Relaxed point defects in Sr3Bi2Se6 (R-3m)

Each is one defect in a periodic cell, named by the atoms that it adds and removes. Nearby atoms may have rearranged, and its site needn't be the most stable one. Unless it was free, the lattice is the bulk crystal's, which may come from another functional.

As in place of one Se atom (AsBi32Se95Sr48, atomic moments summing to 0.6 μB), relaxed in r2SCAN+rVV10:
176
Lattice="-17.1884 0 0 -8.5942 -14.8856 0 -8.5942 4.9619 20.4763" pbc="T T T"
Se -21.485 -12.413 1.838
Se -17.185 -12.409 1.837
Se -12.885 -12.412 1.837
Se -8.59 -12.41 1.833
Se -19.333 -8.688 1.838
Se -15.036 -8.688 1.838
Se -10.74 -8.689 1.836
Se -6.442 -8.689 1.836
Se -17.184 -4.963 1.838
Se -12.887 -4.967 1.837
Se -8.59 -4.968 1.837
Se -4.293 -4.967 1.836
Se -15.033 -1.247 1.834
Se -10.738 -1.246 1.837
Se -6.442 -1.245 1.836
Se -2.145 -1.247 1.833
Sr -23.632 -13.651 3.673
Sr -10.737 -13.651 3.672
Sr -19.333 -13.648 3.675
Sr -15.036 -13.648 3.674
Sr -21.482 -9.928 3.673
Sr -17.185 -9.925 3.678
Sr -12.888 -9.928 3.674
Sr -8.59 -9.931 3.675
Sr -19.332 -6.204 3.674
Sr -15.036 -6.204 3.675
Sr -10.739 -6.208 3.675
Sr -6.44 -6.208 3.675
Sr -17.183 -2.481 3.673
Sr -12.888 -2.484 3.677
Sr -8.589 -2.484 3.675
Sr -4.291 -2.484 3.675
Se -23.625 -11.17 5.51
Se -19.337 -11.166 5.518
Se -15.033 -11.165 5.516
Se -10.743 -11.169 5.51
Se -21.475 -7.447 5.51
Se -17.184 -7.434 5.52
Se -12.892 -7.446 5.509
Se -8.588 -7.448 5.507
Se -19.327 -3.723 5.511
Se -15.041 -3.723 5.512
Se -10.738 -3.723 5.508
Se -6.438 -3.724 5.508
Se -17.184 0 5.506
Se -12.887 0.004 5.511
Se -8.59 0.002 5.51
Se -4.292 0.003 5.51
Bi -25.787 -12.401 7.404
Bi -21.486 -12.404 7.429
Bi -17.192 -12.406 7.423
Bi -12.9 -12.402 7.426
Bi -23.636 -8.682 7.412
Bi -19.339 -8.684 7.425
Bi -15.044 -8.683 7.422
Bi -10.747 -8.68 7.412
Bi -21.489 -4.964 7.412
Bi -17.191 -4.963 7.429
Bi -12.892 -4.962 7.413
Bi -8.595 -4.965 7.413
Bi -19.342 -1.239 7.404
Bi -15.041 -1.239 7.404
Bi -10.744 -1.245 7.413
Bi -6.452 -1.244 7.412
Se -25.786 -9.925 8.871
Se -21.49 -9.928 8.885
Se -17.192 -9.926 8.888
Se -12.894 -9.926 8.882
Se -23.636 -6.205 8.878
Se -19.339 -6.202 8.885
Se -15.043 -6.202 8.883
Se -10.745 -6.204 8.878
Se -21.488 -2.481 8.871
Se -17.19 -2.45 8.89
Se -12.895 -2.482 8.873
Se -8.597 -2.485 8.878
Se -19.321 1.228 8.883
Se -15.066 1.226 8.889
Se -10.748 1.237 8.884
Se -6.449 1.238 8.883
As -17.172 -0.022 11.472
Se -27.925 -11.174 11.564
Se -23.613 -11.171 11.562
Se -19.324 -11.179 11.585
Se -15.026 -11.18 11.585
Se -25.77 -7.458 11.583
Se -21.476 -7.456 11.587
Se -17.174 -7.456 11.588
Se -12.876 -7.457 11.589
Se -23.621 -3.736 11.583
Se -19.329 -3.749 11.562
Se -15.024 -3.748 11.566
Se -10.731 -3.735 11.584
Se -21.484 -0.014 11.565
Se -12.866 -0.011 11.566
Se -8.582 -0.016 11.588
Bi -19.292 -1.247 12.936
Bi -15.058 -1.239 12.941
Bi -17.175 2.425 12.939
Bi -19.328 -8.698 13.046
Bi -15.022 -8.701 13.046
Bi -25.771 -4.976 13.047
Bi -8.581 2.464 13.046
Bi -27.909 -8.703 13.056
Bi -23.631 -8.703 13.054
Bi -21.479 -4.972 13.056
Bi -17.175 -4.969 13.056
Bi -12.875 -4.971 13.057
Bi -23.616 -1.261 13.053
Bi -10.736 -1.261 13.056
Bi -21.461 2.456 13.053
Bi -12.89 2.461 13.053
Se -30.074 -9.943 14.948
Se -21.481 -9.941 14.948
Se -19.33 -6.216 14.949
Se -15.038 -6.216 14.949
Se -17.185 -2.504 14.934
Se -23.625 1.227 14.948
Se -19.339 1.23 14.935
Se -15.026 1.23 14.935
Se -10.741 1.228 14.948
Se -25.778 -9.905 14.957
Se -17.184 -9.938 14.955
Se -27.924 -6.219 14.95
Se -23.631 -6.217 14.951
Se -25.778 -2.499 14.953
Se -21.51 -2.514 14.958
Se -12.856 -2.517 14.959
Sr -17.182 -0.013 16.749
Sr -30.074 -7.456 16.778
Sr -25.776 -7.45 16.785
Sr -21.481 -7.455 16.779
Sr -17.183 -7.452 16.782
Sr -27.92 -3.737 16.785
Sr -23.633 -3.736 16.784
Sr -19.335 -3.722 16.768
Sr -15.031 -3.723 16.767
Sr -25.777 -0.013 16.777
Sr -21.473 -0.021 16.767
Sr -12.892 -0.023 16.767
Sr -23.626 3.708 16.78
Sr -19.32 3.707 16.767
Sr -15.045 3.707 16.767
Sr -10.739 3.708 16.781
Se -32.222 -8.693 18.625
Se -27.927 -8.692 18.625
Se -23.627 -8.692 18.625
Se -19.332 -8.693 18.625
Se -30.076 -4.974 18.624
Se -25.777 -4.972 18.639
Se -21.479 -4.972 18.625
Se -17.183 -4.967 18.621
Se -27.923 -1.249 18.625
Se -23.631 -1.248 18.625
Se -19.327 -1.246 18.623
Se -15.039 -1.247 18.624
Se -25.777 2.471 18.625
Se -21.477 2.47 18.62
Se -17.183 2.465 18.622
Se -12.889 2.469 18.62
Sr -27.932 -6.212 20.468
Sr -23.625 -6.211 20.468
Sr -19.333 -6.207 20.462
Sr -15.035 -6.208 20.463
Sr -25.778 -2.483 20.468
Sr -21.48 -2.486 20.46
Sr -17.185 -2.487 20.463
Sr -12.887 -2.488 20.46
Sr -23.627 1.232 20.462
Sr -19.331 1.233 20.463
Sr -15.036 1.233 20.462
Sr -10.74 1.232 20.462
Sr -25.777 4.954 20.464
Sr -21.478 4.953 20.462
Sr -17.184 4.953 20.46
Sr -12.889 4.953 20.462

Mg in place of one Bi atom (Bi31MgSe96Sr48, charge -1), relaxed in r2SCAN+rVV10:
176
Lattice="-17.1884 0 0 -8.5942 -14.8856 0 -8.5942 4.9619 20.4763" pbc="T T T"
Sr -23.637 -11.163 0.015
Sr -19.337 -11.165 0.01
Sr -15.038 -11.166 0.01
Sr -10.738 -11.165 0.014
Sr -21.487 -7.443 0.012
Sr -17.187 -7.442 0.01
Sr -12.889 -7.443 0.012
Sr -8.594 -7.445 0.008
Sr -19.338 -3.719 0.014
Sr -15.036 -3.718 0.014
Sr -10.742 -3.721 0.008
Sr -6.444 -3.722 0.008
Sr -17.187 -0.001 0.023
Sr -12.892 -0.004 0.014
Sr -8.593 -0.002 0.012
Sr -4.295 -0.006 0.014
Se -21.486 -12.406 1.841
Se -17.189 -12.407 1.846
Se -12.89 -12.407 1.841
Se -19.337 -8.682 1.846
Se -15.038 -8.684 1.846
Se -10.74 -8.682 1.847
Se -6.449 -8.681 1.848
Se -17.187 -4.962 1.841
Se -12.887 -4.961 1.847
Se -8.593 -4.963 1.839
Se -4.3 -4.962 1.847
Se -10.741 -1.244 1.847
Se -6.446 -1.246 1.847
Se -8.594 -12.397 1.851
Se -15.031 -1.246 1.852
Se -2.155 -1.246 1.851
Sr -23.636 -13.647 3.7
Sr -19.344 -13.648 3.697
Sr -15.031 -13.65 3.696
Sr -10.738 -13.648 3.7
Sr -21.491 -9.929 3.696
Sr -17.187 -9.925 3.695
Sr -12.883 -9.932 3.696
Sr -8.593 -9.898 3.728
Sr -19.333 -6.194 3.696
Sr -15.038 -6.195 3.696
Sr -10.736 -6.2 3.704
Sr -6.45 -6.199 3.706
Sr -17.186 -2.478 3.7
Sr -12.864 -2.496 3.728
Sr -8.593 -2.49 3.706
Sr -4.318 -2.497 3.726
Se -23.633 -11.176 5.508
Se -19.335 -11.163 5.507
Se -15.036 -11.166 5.507
Se -10.736 -11.175 5.509
Se -21.477 -7.444 5.503
Se -17.184 -7.441 5.507
Se -12.891 -7.447 5.503
Se -19.325 -3.713 5.509
Se -15.043 -3.713 5.509
Se -17.184 0.001 5.521
Se -12.899 0.003 5.509
Se -8.591 0.004 5.503
Se -4.282 0.003 5.509
Se -8.592 -7.37 5.551
Se -10.678 -3.759 5.551
Se -6.502 -3.757 5.552
Mg -8.597 -4.965 7.326
Bi -25.781 -12.387 7.413
Bi -21.482 -12.404 7.418
Bi -17.191 -12.415 7.428
Bi -12.897 -12.404 7.418
Bi -19.342 -8.679 7.427
Bi -15.032 -8.683 7.427
Bi -23.65 -8.609 7.431
Bi -10.722 -8.615 7.429
Bi -21.555 -4.982 7.43
Bi -17.188 -4.967 7.418
Bi -12.82 -4.987 7.428
Bi -19.353 -1.25 7.414
Bi -15.023 -1.252 7.413
Bi -10.691 -1.297 7.429
Bi -6.501 -1.295 7.429
Se -23.739 -6.141 8.761
Se -10.632 -6.141 8.757
Se -8.595 -2.61 8.759
Se -25.781 -9.9 8.877
Se -21.485 -9.913 8.876
Se -17.188 -9.925 8.883
Se -12.891 -9.915 8.877
Se -19.345 -6.208 8.877
Se -15.028 -6.21 8.876
Se -21.507 -2.492 8.878
Se -17.187 -2.487 8.877
Se -12.87 -2.497 8.877
Se -19.343 1.242 8.877
Se -15.035 1.243 8.878
Se -10.735 1.234 8.877
Se -6.457 1.233 8.876
Se -27.93 -11.164 11.598
Se -23.631 -11.164 11.598
Se -19.335 -11.165 11.6
Se -15.038 -11.164 11.599
Se -25.78 -7.44 11.597
Se -21.489 -7.44 11.596
Se -17.186 -7.444 11.599
Se -12.882 -7.44 11.594
Se -23.635 -3.724 11.596
Se -19.336 -3.723 11.598
Se -15.038 -3.724 11.598
Se -10.737 -3.724 11.596
Se -21.485 0 11.598
Se -17.187 -0.001 11.598
Se -12.888 -0.001 11.598
Se -8.594 -0.007 11.596
Bi -27.927 -8.68 13.057
Bi -23.632 -8.68 13.058
Bi -19.338 -8.681 13.06
Bi -15.033 -8.681 13.058
Bi -25.78 -4.962 13.055
Bi -21.488 -4.963 13.058
Bi -17.186 -4.965 13.062
Bi -12.884 -4.964 13.057
Bi -23.635 -1.244 13.057
Bi -19.337 -1.242 13.06
Bi -15.036 -1.243 13.06
Bi -10.738 -1.244 13.058
Bi -21.486 2.482 13.062
Bi -17.186 2.483 13.06
Bi -12.886 2.482 13.062
Bi -8.592 2.477 13.06
Se -30.083 -9.926 14.972
Se -25.784 -9.926 14.972
Se -21.484 -9.926 14.972
Se -17.19 -9.925 14.97
Se -27.935 -6.206 14.973
Se -23.634 -6.205 14.973
Se -19.338 -6.205 14.973
Se -15.043 -6.206 14.973
Se -25.784 -2.48 14.973
Se -21.487 -2.482 14.972
Se -17.191 -2.483 14.971
Se -12.894 -2.483 14.972
Se -23.637 1.241 14.973
Se -19.339 1.239 14.971
Se -15.042 1.238 14.97
Se -10.743 1.24 14.973
Sr -30.082 -7.445 16.8
Sr -25.782 -7.444 16.798
Sr -21.483 -7.445 16.799
Sr -17.188 -7.447 16.799
Sr -27.931 -3.722 16.798
Sr -23.633 -3.722 16.798
Sr -19.337 -3.723 16.796
Sr -15.04 -3.724 16.796
Sr -25.782 0.002 16.8
Sr -21.486 0.001 16.796
Sr -17.188 -0.001 16.797
Sr -12.889 -0.001 16.796
Sr -23.636 3.723 16.799
Sr -19.337 3.722 16.796
Sr -15.038 3.721 16.795
Sr -10.739 3.722 16.799
Se -32.229 -8.684 18.644
Se -27.93 -8.684 18.64
Se -23.632 -8.685 18.64
Se -19.335 -8.685 18.644
Se -30.081 -4.963 18.64
Se -25.781 -4.962 18.64
Se -21.483 -4.963 18.64
Se -17.188 -4.964 18.637
Se -27.93 -1.24 18.64
Se -23.632 -1.239 18.64
Se -19.337 -1.241 18.637
Se -15.038 -1.242 18.637
Se -25.781 2.482 18.644
Se -21.485 2.482 18.637
Se -17.187 2.481 18.637
Se -12.889 2.48 18.636

Mg in place of one Bi atom (Bi31MgSe96Sr48, atomic moments summing to 0.6 μB), relaxed in r2SCAN+rVV10:
176
Lattice="-17.1884 0 0 -8.5942 -14.8856 0 -8.5942 4.9619 20.4763" pbc="T T T"
Sr -25.789 -14.874 0.034
Sr -21.493 -14.877 0.025
Sr -17.194 -14.878 0.022
Sr -19.345 -11.153 0.02
Sr -15.046 -11.155 0.02
Sr -10.746 -11.155 0.025
Sr -6.455 -11.153 0.026
Sr -17.193 -7.43 0.02
Sr -12.895 -7.431 0.023
Sr -8.601 -7.433 0.018
Sr -4.306 -7.432 0.022
Sr -15.043 -3.707 0.025
Sr -10.749 -3.71 0.018
Sr -6.451 -3.711 0.018
Sr -2.155 -3.708 0.025
Sr -4.301 0.007 0.025
Se -21.492 -12.394 1.857
Se -17.195 -12.397 1.861
Se -12.898 -12.396 1.857
Se -8.6 -12.383 1.867
Se -19.344 -8.671 1.861
Se -15.043 -8.672 1.861
Se -10.745 -8.671 1.863
Se -6.456 -8.669 1.864
Se -8.6 -4.951 1.854
Se -4.307 -4.95 1.861
Se -17.193 -4.95 1.858
Se -12.892 -4.949 1.863
Se -15.037 -1.235 1.866
Se -10.747 -1.234 1.863
Se -6.452 -1.235 1.862
Se -2.162 -1.235 1.866
Sr -23.644 -13.637 3.71
Sr -19.351 -13.638 3.709
Sr -15.038 -13.639 3.708
Sr -10.742 -13.637 3.71
Sr -21.498 -9.917 3.708
Sr -17.194 -9.913 3.705
Sr -12.889 -9.92 3.708
Sr -8.599 -9.884 3.742
Sr -19.341 -6.181 3.707
Sr -15.044 -6.182 3.708
Sr -10.742 -6.188 3.714
Sr -6.457 -6.186 3.716
Sr -17.193 -2.463 3.711
Sr -12.871 -2.482 3.742
Sr -8.599 -2.479 3.717
Sr -4.325 -2.484 3.739
Se -23.641 -11.166 5.531
Se -19.342 -11.15 5.532
Se -15.043 -11.153 5.532
Se -10.743 -11.164 5.533
Se -21.486 -7.43 5.528
Se -17.191 -7.428 5.531
Se -12.897 -7.434 5.528
Se -19.333 -3.699 5.534
Se -15.052 -3.698 5.532
Se -17.192 0.014 5.549
Se -12.909 0.018 5.532
Se -8.598 0.015 5.529
Se -4.286 0.017 5.532
Se -8.6 -7.348 5.583
Se -10.679 -3.751 5.583
Se -6.512 -3.746 5.581
Mg -8.613 -4.959 7.313
Bi -25.792 -12.372 7.429
Bi -21.493 -12.39 7.434
Bi -17.203 -12.401 7.443
Bi -12.906 -12.392 7.433
Bi -19.354 -8.665 7.443
Bi -15.045 -8.67 7.442
Bi -10.736 -8.601 7.449
Bi -21.57 -4.968 7.448
Bi -17.199 -4.953 7.434
Bi -12.83 -4.976 7.449
Bi -6.515 -1.282 7.449
Bi -19.365 -1.237 7.429
Bi -15.033 -1.239 7.428
Bi -23.663 -8.591 7.451
Bi -10.698 -1.283 7.452
Se -23.754 -6.126 8.782
Se -10.646 -6.13 8.782
Se -8.607 -2.597 8.782
Se -25.795 -9.887 8.899
Se -21.495 -9.901 8.895
Se -17.202 -9.913 8.901
Se -12.907 -9.904 8.897
Se -19.355 -6.197 8.897
Se -15.045 -6.2 8.896
Se -21.521 -2.482 8.899
Se -17.2 -2.475 8.895
Se -12.882 -2.486 8.898
Se -10.748 1.25 8.899
Se -6.47 1.248 8.896
Se -19.356 1.254 8.895
Se -15.048 1.256 8.895
Se -27.933 -11.15 11.604
Se -23.633 -11.15 11.604
Se -19.337 -11.154 11.604
Se -15.041 -11.153 11.604
Se -25.782 -7.425 11.598
Se -21.489 -7.43 11.6
Se -17.189 -7.433 11.604
Se -12.888 -7.43 11.6
Se -23.64 -3.713 11.598
Se -19.339 -3.713 11.603
Se -15.039 -3.714 11.603
Se -10.737 -3.714 11.598
Se -21.489 0.011 11.604
Se -17.189 0.01 11.605
Se -12.889 0.01 11.603
Se -8.596 0.008 11.601
Bi -27.932 -8.666 13.063
Bi -23.637 -8.666 13.063
Bi -19.342 -8.67 13.067
Bi -15.038 -8.671 13.067
Bi -25.785 -4.951 13.061
Bi -21.493 -4.953 13.063
Bi -17.191 -4.956 13.067
Bi -12.888 -4.954 13.063
Bi -23.642 -1.233 13.063
Bi -19.342 -1.231 13.067
Bi -15.039 -1.232 13.067
Bi -10.741 -1.234 13.063
Bi -21.491 2.494 13.068
Bi -17.19 2.495 13.067
Bi -12.89 2.493 13.068
Bi -8.596 2.488 13.068
Se -30.09 -9.915 14.971
Se -25.791 -9.914 14.969
Se -21.492 -9.915 14.971
Se -17.198 -9.915 14.971
Se -27.942 -6.195 14.972
Se -23.641 -6.194 14.972
Se -19.346 -6.195 14.97
Se -15.05 -6.196 14.971
Se -25.792 -2.47 14.972
Se -21.496 -2.472 14.969
Se -17.198 -2.473 14.968
Se -12.9 -2.473 14.97
Se -19.346 1.249 14.968
Se -15.049 1.249 14.968
Se -23.644 1.251 14.972
Se -10.751 1.25 14.971
Sr -30.09 -7.434 16.811
Sr -25.789 -7.433 16.808
Sr -21.49 -7.434 16.811
Sr -17.196 -7.436 16.811
Sr -27.939 -3.711 16.808
Sr -23.641 -3.711 16.809
Sr -19.345 -3.713 16.806
Sr -15.048 -3.714 16.806
Sr -25.79 0.013 16.812
Sr -21.494 0.012 16.806
Sr -17.196 0.01 16.805
Sr -12.896 0.01 16.806
Sr -23.644 3.734 16.811
Sr -19.345 3.733 16.806
Sr -15.045 3.733 16.805
Sr -10.747 3.733 16.811
Se -27.937 -8.673 18.646
Se -23.639 -8.674 18.646
Se -30.088 -4.951 18.646
Se -25.789 -4.951 18.645
Se -21.491 -4.951 18.647
Se -17.195 -4.952 18.644
Se -27.939 -1.229 18.646
Se -23.638 -1.228 18.646
Se -19.344 -1.23 18.642
Se -15.045 -1.231 18.642
Se -21.492 2.493 18.643
Se -17.194 2.492 18.641
Se -12.897 2.491 18.643
Se -32.237 -8.673 18.651
Se -19.342 -8.674 18.65
Se -25.788 2.494 18.65

One interstitial H atom (Bi14HSe42Sr21, charge +1), loosely relaxed in r2SCAN+rVV10:
78
Lattice="-8.5942 -7.4428 0 2.1486 -11.1642 0 -4.2971 -2.4809 20.4763" pbc="T T T"
Sr -4.286 -14.882 0.015
Sr -6.439 -11.158 0.021
Sr -2.139 -11.165 0.012
Sr -8.588 -7.438 0.019
Sr -4.293 -7.443 0.019
Sr 0.004 -7.44 0.015
Sr -2.141 -3.72 0.014
Se -6.438 -16.124 1.854
Se -4.291 -12.4 1.853
Se 0.004 -12.409 1.858
Se -6.446 -8.683 1.864
Se -2.142 -8.688 1.851
Se -4.291 -4.96 1.855
Se 0.005 -4.96 1.857
Sr -6.437 -13.648 3.692
Sr -2.155 -13.64 3.69
Sr -8.597 -9.93 3.694
Sr -4.292 -9.919 3.695
Sr 0.005 -9.924 3.689
Sr -6.438 -6.2 3.701
Sr -2.146 -6.211 3.686
Se -4.286 -14.887 5.542
Se -6.441 -11.173 5.528
Se -2.143 -11.16 5.539
Se -8.596 -7.452 5.528
Se -4.283 -7.442 5.542
Se 0.002 -7.441 5.531
Se -2.177 -3.741 5.552
Bi -6.465 -16.119 7.409
Bi -8.557 -12.414 7.449
Bi -4.279 -12.41 7.429
Bi 0.019 -12.371 7.444
Bi -6.445 -8.716 7.413
Bi -2.156 -8.683 7.428
Bi -4.192 -4.906 7.402
Se -6.457 -6.224 8.848
Se -8.577 -17.367 8.912
Se -6.426 -13.655 8.901
Se -2.118 -13.637 8.897
Se -8.576 -9.921 8.908
Se -4.283 -9.928 8.894
Se -2.112 -6.196 8.9
H -7.66 -6.912 10.441
Se -8.589 -14.865 11.594
Se -4.312 -14.867 11.579
Se -2.2 -11.185 11.589
Se -6.461 -11.141 11.582
Se -4.283 -7.461 11.576
Se -2.208 -3.753 11.584
Se -8.515 -7.374 11.659
Bi -4.366 -12.377 13.018
Bi -4.327 -5.047 13.034
Bi -6.423 -16.008 13.095
Bi -8.625 -12.386 13.066
Bi -10.98 -8.829 13.12
Bi -6.349 -8.704 13.11
Bi -2.091 -8.693 13.076
Se -8.593 -17.375 14.935
Se -10.736 -13.646 14.947
Se -2.091 -13.618 14.934
Se -8.597 -9.913 14.934
Se -6.443 -13.626 14.971
Se -4.281 -9.917 14.967
Se -6.428 -6.186 14.969
Sr -8.592 -14.894 16.809
Sr -4.287 -14.879 16.821
Sr -10.706 -11.17 16.819
Sr -6.446 -11.149 16.815
Sr -2.131 -11.14 16.826
Sr -8.591 -7.443 16.795
Sr -4.289 -7.433 16.822
Se -10.737 -16.116 18.647
Se -6.432 -16.122 18.625
Se -8.582 -12.409 18.642
Se -4.285 -12.399 18.628
Se -10.735 -8.682 18.636
Se -6.445 -8.678 18.638
Se -4.285 -4.947 18.634

One interstitial H atom (Bi14HSe42Sr21, charge -1), loosely relaxed in r2SCAN+rVV10:
78
Lattice="-8.5942 -7.4428 0 2.1486 -11.1642 0 -4.2971 -2.4809 20.4763" pbc="T T T"
Sr -4.291 -14.881 0.005
Sr -6.448 -11.16 0.002
Sr -2.147 -11.171 0
Sr -8.592 -7.446 0
Sr -4.291 -7.444 0.001
Sr -0.001 -7.44 0.002
Sr -2.147 -3.718 0.015
Se -6.444 -16.127 1.818
Se -4.311 -12.408 1.815
Se 0.003 -12.386 1.818
Se -6.443 -8.667 1.812
Se -2.136 -8.694 1.813
Se -4.307 -4.971 1.819
Se 0.012 -4.971 1.817
Sr -4.3 -9.922 3.644
Sr -6.446 -13.68 3.725
Sr -2.158 -13.646 3.666
Sr -8.591 -9.915 3.663
Sr 0.032 -9.901 3.727
Sr -6.479 -6.186 3.729
Sr -2.142 -6.215 3.672
Se -6.435 -11.168 5.436
Se -2.149 -11.144 5.437
Se -4.313 -7.459 5.441
Se -2.146 -3.724 5.437
Se -4.258 -14.871 5.502
Se -8.603 -7.492 5.503
Se -0.029 -7.418 5.508
Bi -8.582 -12.403 7.331
Bi -4.286 -12.4 7.335
Bi 0.001 -12.407 7.329
Bi -6.437 -8.696 7.346
Bi -2.156 -8.694 7.349
Bi -4.279 -4.963 7.33
Bi -6.445 -16.129 8.211
Se -2.146 -13.685 8.808
Se -8.596 -9.898 8.81
Se -4.29 -9.939 8.807
Se -2.091 -6.205 8.806
Se -6.414 -13.333 8.918
Se -0.264 -10.097 8.931
Se -6.175 -6.348 8.914
H -6.462 -16.118 10.046
Se -8.632 -14.867 11.613
Se -4.294 -14.86 11.617
Se -2.191 -11.167 11.618
Se -6.462 -11.133 11.623
Se -8.615 -7.46 11.614
Se -4.299 -7.447 11.621
Se -2.168 -3.709 11.6
Bi -6.452 -16.124 13.037
Bi -8.606 -12.391 13.065
Bi -4.298 -12.396 13.088
Bi -10.755 -8.686 13.068
Bi -6.454 -8.685 13.083
Bi -2.161 -8.68 13.078
Bi -4.295 -4.956 13.065
Se -8.57 -17.367 14.968
Se -6.46 -13.654 14.97
Se -10.737 -13.64 14.98
Se -2.142 -13.644 14.979
Se -8.594 -9.921 14.979
Se -4.294 -9.918 14.991
Se -6.446 -6.178 14.971
Sr -8.59 -14.895 16.797
Sr -4.299 -14.878 16.795
Sr -10.739 -11.162 16.803
Sr -6.443 -11.168 16.797
Sr -2.134 -11.159 16.79
Sr -8.585 -7.44 16.792
Sr -4.298 -7.436 16.795
Se -10.743 -16.126 18.628
Se -6.439 -16.13 18.627
Se -8.592 -12.408 18.625
Se -4.289 -12.399 18.626
Se -10.737 -8.677 18.628
Se -6.443 -8.679 18.627
Se -4.299 -4.96 18.625

One interstitial H atom (Bi32HSe96Sr48, atomic moments summing to 0.6 μB), relaxed in r2SCAN+rVV10:
177
Lattice="-17.1884 0 0 -8.5942 -14.8856 0 -8.5942 4.9619 20.4763" pbc="T T T"
Sr -21.485 -14.88 0.003
Sr -23.631 -11.166 0.002
Sr -19.34 -11.167 0.003
Se -21.488 -12.403 1.849
Se -17.199 -12.414 1.833
Se -12.892 -12.405 1.81
Se -8.585 -12.411 1.836
Se -19.349 -8.686 1.83
Se -15.04 -8.684 1.807
Se -10.743 -8.682 1.804
Se -6.434 -8.689 1.835
Se -17.191 -4.961 1.81
Se -12.89 -4.959 1.806
Se -8.594 -4.961 1.809
Se -4.298 -4.96 1.816
Se -15.044 -1.228 1.83
Se -10.741 -1.226 1.834
Se -6.445 -1.241 1.815
Se -2.15 -1.241 1.815
Sr -12.889 -9.917 3.644
Sr -15.034 -6.204 3.644
Sr -10.747 -6.205 3.644
Sr -23.61 -13.631 3.735
Sr -19.366 -13.628 3.738
Sr -15.036 -13.642 3.655
Sr -10.749 -13.642 3.656
Sr -21.484 -9.952 3.735
Sr -17.194 -9.925 3.671
Sr -8.594 -9.923 3.672
Sr -19.334 -6.2 3.656
Sr -6.451 -6.198 3.656
Sr -17.188 -2.485 3.656
Sr -12.893 -2.473 3.672
Sr -8.595 -2.485 3.655
Sr -4.298 -2.479 3.661
Se -15.018 -11.152 5.474
Se -10.762 -11.154 5.474
Se -23.679 -11.136 5.542
Se -19.292 -11.135 5.546
Se -21.485 -7.42 5.485
Se -17.168 -7.427 5.473
Se -12.889 -7.441 5.479
Se -8.611 -7.427 5.472
Se -19.337 -3.718 5.487
Se -15.04 -3.741 5.474
Se -10.741 -3.741 5.472
Se -6.445 -3.716 5.485
Se -17.206 -0.009 5.486
Se -12.895 -0.046 5.546
Se -8.578 -0.007 5.486
Se -4.299 0.002 5.486
Bi -19.318 -8.673 7.349
Bi -15.041 -1.263 7.35
Bi -25.811 -12.395 7.354
Bi -17.165 -12.394 7.357
Bi -12.892 -12.417 7.393
Bi -23.657 -8.674 7.35
Bi -15.042 -8.68 7.385
Bi -10.747 -8.683 7.385
Bi -21.492 -4.954 7.407
Bi -17.204 -4.955 7.395
Bi -12.895 -4.964 7.384
Bi -8.585 -4.96 7.392
Bi -10.742 -1.267 7.358
Bi -19.348 -1.246 7.407
Bi -6.441 -1.245 7.405
Bi -21.49 -12.409 8.268
Se -25.787 -9.923 8.85
Se -17.183 -9.92 8.853
Se -12.891 -9.922 8.854
Se -21.483 -9.611 8.933
Se -23.64 -6.182 8.858
Se -19.336 -6.178 8.855
Se -15.039 -6.203 8.857
Se -10.743 -6.204 8.854
Se -21.487 -2.483 8.878
Se -17.209 -2.497 8.858
Se -12.892 -2.489 8.853
Se -8.576 -2.502 8.856
Se -15.324 1.077 8.94
Se -10.47 1.088 8.938
Se -19.363 1.23 8.862
Se -6.418 1.231 8.858
H -21.495 -12.404 10.092
Se -27.934 -11.163 11.567
Se -15.028 -11.165 11.568
Se -23.672 -11.141 11.587
Se -19.294 -11.141 11.585
Se -25.783 -7.437 11.566
Se -21.481 -7.419 11.593
Se -17.18 -7.437 11.569
Se -12.888 -7.443 11.563
Se -23.626 -3.72 11.576
Se -19.336 -3.719 11.575
Se -15.04 -3.729 11.568
Se -10.735 -3.729 11.568
Se -21.48 -0.004 11.575
Se -17.204 -0.012 11.59
Se -12.888 -0.049 11.584
Se -8.568 -0.013 11.593
Bi -27.928 -8.682 13.03
Bi -23.642 -8.672 13.045
Bi -19.316 -8.672 13.046
Bi -15.029 -8.683 13.031
Bi -25.775 -4.964 13.039
Bi -21.478 -4.953 13.049
Bi -17.181 -4.963 13.041
Bi -12.884 -4.967 13.031
Bi -15.035 -1.26 13.045
Bi -10.733 -1.259 13.044
Bi -23.617 -1.247 13.047
Bi -19.338 -1.247 13.046
Bi -21.477 2.481 13.04
Bi -17.2 2.488 13.046
Bi -12.885 2.479 12.998
Bi -8.571 2.487 13.045
Se -30.077 -9.926 14.937
Se -25.787 -9.924 14.941
Se -21.485 -9.939 14.924
Se -17.181 -9.925 14.941
Se -27.93 -6.207 14.937
Se -15.036 -6.207 14.938
Se -25.777 -2.49 14.949
Se -12.89 -2.491 14.941
Se -23.625 1.238 14.949
Se -15.029 1.243 14.924
Se -10.751 1.242 14.923
Se -23.635 -6.2 14.951
Se -19.33 -6.202 14.952
Se -21.483 -2.484 14.967
Se -17.189 -2.491 14.951
Se -19.342 1.237 14.95
Sr -30.076 -7.445 16.781
Sr -25.783 -7.443 16.783
Sr -21.483 -7.449 16.773
Sr -17.182 -7.444 16.784
Sr -27.929 -3.727 16.782
Sr -23.632 -3.724 16.792
Sr -19.333 -3.724 16.79
Sr -15.036 -3.726 16.784
Sr -25.784 0.001 16.773
Sr -21.482 0 16.792
Sr -17.182 0.001 16.772
Sr -12.889 -0.001 16.77
Sr -23.628 3.722 16.782
Sr -19.337 3.721 16.783
Sr -15.037 3.719 16.77
Sr -10.742 3.719 16.769
Se -32.222 -8.681 18.618
Se -27.933 -8.682 18.619
Se -23.633 -8.686 18.61
Se -19.335 -8.685 18.61
Se -30.078 -4.967 18.619
Se -25.788 -4.966 18.62
Se -21.482 -4.972 18.62
Se -17.182 -4.965 18.62
Se -27.933 -1.242 18.609
Se -23.639 -1.237 18.616
Se -19.326 -1.238 18.62
Se -15.037 -1.24 18.61
Se -25.783 2.485 18.61
Se -21.484 2.488 18.62
Se -17.185 2.482 18.609
Se -12.891 2.48 18.606
Sr -25.787 -9.922 20.466
Sr -21.485 -9.926 20.455
Sr -17.184 -9.918 20.466
Sr -23.643 -6.207 20.463
Sr -19.327 -6.209 20.466
Sr -25.789 -2.485 20.462
Sr -21.487 -2.48 20.454
Sr -17.177 -2.487 20.466
Sr -12.893 -2.486 20.466
Sr -23.634 1.248 20.462
Sr -15.039 1.242 20.455
Sr -10.745 1.241 20.453
Sr -19.336 1.252 20.463
